Relaxed structures: Pnma PtGe(001) on Fm-3m Cu(100)

3 cells of PtGe(001) on 10 of Cu(100), with [010] along [001]; the film is strained by +3.3% and −3.9% in the plane and +0.4% along its normal. The learned potential PET-MAD placed the film on the substrate, for up to three pairs of terminations. DFT then relaxed up to 6 Å on each side of the interface, with the rest of the substrate held and the rest of the film rigid, and the same atoms of each slab alone.

The interface (70 Cu, 24 Ge and 24 Pt atoms), relaxed in r2SCAN+rVV10:
118
Lattice="2.5239 2.5239 0 -12.6197 12.6197 0 0 0 38.4" pbc="T T F"
Cu 0 2.523 7.581
Cu 2.524 2.523 7.581
Cu -2.524 5.047 7.581
Cu 0 5.047 7.581
Cu -5.048 7.571 7.581
Cu -2.524 7.571 7.581
Cu -7.572 10.095 7.581
Cu -5.048 10.095 7.581
Cu -10.096 12.618 7.581
Cu -7.572 12.618 7.581
Cu 1.261 1.261 9.299
Cu -1.263 3.784 9.299
Cu 1.261 3.784 9.299
Cu -3.787 6.308 9.299
Cu -1.263 6.308 9.299
Cu -6.311 8.832 9.299
Cu -3.787 8.832 9.299
Cu -8.834 11.356 9.299
Cu -6.311 11.356 9.299
Cu -8.834 13.88 9.299
Cu 0.001 0.001 11.076
Cu -2.523 2.525 11.076
Cu 0.001 2.525 11.076
Cu -5.047 5.049 11.076
Cu -2.523 5.049 11.076
Cu -7.571 7.573 11.076
Cu -5.047 7.573 11.076
Cu -10.095 10.097 11.076
Cu -7.571 10.097 11.076
Cu -10.095 12.62 11.076
Cu -1.262 1.262 12.83
Cu 1.262 1.262 12.83
Cu -3.786 3.786 12.83
Cu -1.262 3.786 12.83
Cu -6.31 6.31 12.83
Cu -3.786 6.31 12.83
Cu -8.834 8.834 12.83
Cu -6.31 8.834 12.83
Cu -11.358 11.358 12.83
Cu -8.834 11.358 12.83
Cu 0.009 2.515 14.569
Cu -2.551 2.551 14.597
Cu -2.558 5.082 14.631
Cu -7.565 7.565 14.588
Cu -5.033 7.557 14.646
Cu -10.11 10.11 14.618
Cu -7.583 10.107 14.571
Cu -12.579 12.579 14.575
Cu -10.074 12.598 14.608
Cu -5.056 5.056 14.668
Cu -1.215 1.214 16.237
Cu -1.299 3.823 16.32
Cu -8.846 8.847 16.339
Cu -6.336 8.86 16.338
Cu -11.28 13.804 16.349
Cu -8.848 11.372 16.39
Cu -3.796 3.796 16.483
Cu -6.332 6.332 16.452
Cu -3.784 6.307 16.51
Cu -11.369 11.369 16.481
Cu 0.063 2.46 17.794
Cu -2.441 2.441 18.05
Cu -7.555 10.079 18.113
Cu -7.676 7.676 18.171
Cu -5.223 7.748 18.207
Cu -7.547 12.594 18.166
Cu -2.514 7.562 18.263
Cu -10.129 12.652 18.283
Cu -0.031 0.03 18.421
Cu -2.442 4.966 18.435
Ge -4.089 6.611 19.863
Ge -8.706 11.229 19.864
Ge -0.305 2.826 19.967
Pt -11.277 11.277 20.334
Pt -6.809 6.809 20.378
Pt -0.33 5.377 20.515
Pt -6.53 11.575 21.123
Pt 1.846 3.198 21.242
Pt -2.293 7.339 21.344
Ge -6.478 9.001 21.567
Ge -10.756 13.279 21.726
Ge -2.287 4.81 21.919
Ge -10.371 10.373 22.736
Ge -6.212 6.214 22.807
Ge -1.972 1.973 22.868
Pt -7.734 10.252 23.465
Pt 0.642 1.876 23.573
Pt -3.614 6.133 23.595
Pt -9.852 12.379 24.145
Pt -1.49 4.018 24.247
Pt -5.694 8.221 24.185
Ge -1.538 6.583 24.912
Ge -5.737 10.782 24.866
Ge -9.919 14.963 24.88
Ge -0.181 2.695 25.884
Ge -4.388 6.902 25.884
Ge -8.595 11.108 25.884
Pt -2.743 2.756 26.575
Pt -6.95 6.962 26.575
Pt -11.156 11.169 26.575
Pt 1.862 3.175 27.237
Pt -2.345 7.382 27.237
Pt -6.551 11.588 27.237
Ge -2.293 4.822 27.924
Ge -6.499 9.029 27.924
Ge -10.706 13.236 27.924
Ge 0.587 4.457 29.002
Ge -3.619 8.663 29.002
Ge -7.826 12.87 29.002
Pt 0.601 1.914 29.584
Pt -3.605 6.121 29.584
Pt -7.812 10.328 29.584
Pt -1.551 4.068 30.203
Pt -5.758 8.275 30.203
Pt -9.964 12.482 30.203
Ge -1.508 6.551 30.904
Ge -5.714 10.758 30.904
Ge -9.921 14.964 30.904

The strained slab of Pnma PtGe(001) alone (24 Ge and 24 Pt atoms), relaxed in r2SCAN+rVV10:
48
Lattice="2.5239 2.5239 0 -12.6197 12.6197 0 0 0 25.6" pbc="T T F"
Ge -0.172 2.69 7.053
Ge -4.379 6.897 7.053
Ge -8.585 11.103 7.053
Pt -0.144 5.189 8.065
Pt -4.351 9.396 8.065
Pt -8.557 13.602 8.065
Pt 1.844 3.196 8.491
Pt -2.363 7.402 8.491
Pt -6.569 11.609 8.491
Ge -2.357 4.876 9.064
Ge -6.563 9.082 9.064
Ge -10.77 13.289 9.064
Ge 0.62 4.423 10.269
Ge -3.586 8.63 10.269
Ge -7.793 12.836 10.269
Pt 0.662 1.851 10.936
Pt -3.545 6.057 10.936
Pt -7.751 10.264 10.936
Pt -1.442 3.965 11.61
Pt -5.649 8.172 11.61
Pt -9.856 12.378 11.61
Ge -1.48 6.518 12.284
Ge -5.686 10.725 12.284
Ge -9.893 14.932 12.284
Ge -0.149 2.655 13.295
Ge -4.356 6.861 13.295
Ge -8.563 11.068 13.295
Pt -2.711 2.715 13.986
Pt -6.918 6.922 13.986
Pt -11.124 11.128 13.986
Pt 1.894 3.135 14.648
Pt -2.313 7.341 14.648
Pt -6.519 11.548 14.648
Ge -2.261 4.782 15.335
Ge -6.467 8.989 15.335
Ge -10.674 13.195 15.335
Ge 0.619 4.417 16.413
Ge -3.587 8.623 16.413
Ge -7.794 12.83 16.413
Pt 0.633 1.874 16.995
Pt -3.573 6.08 16.995
Pt -7.78 10.287 16.995
Pt -1.519 4.028 17.613
Pt -5.726 8.235 17.613
Pt -9.932 12.441 17.613
Ge -1.476 6.511 18.315
Ge -5.682 10.717 18.315
Ge -9.889 14.924 18.315
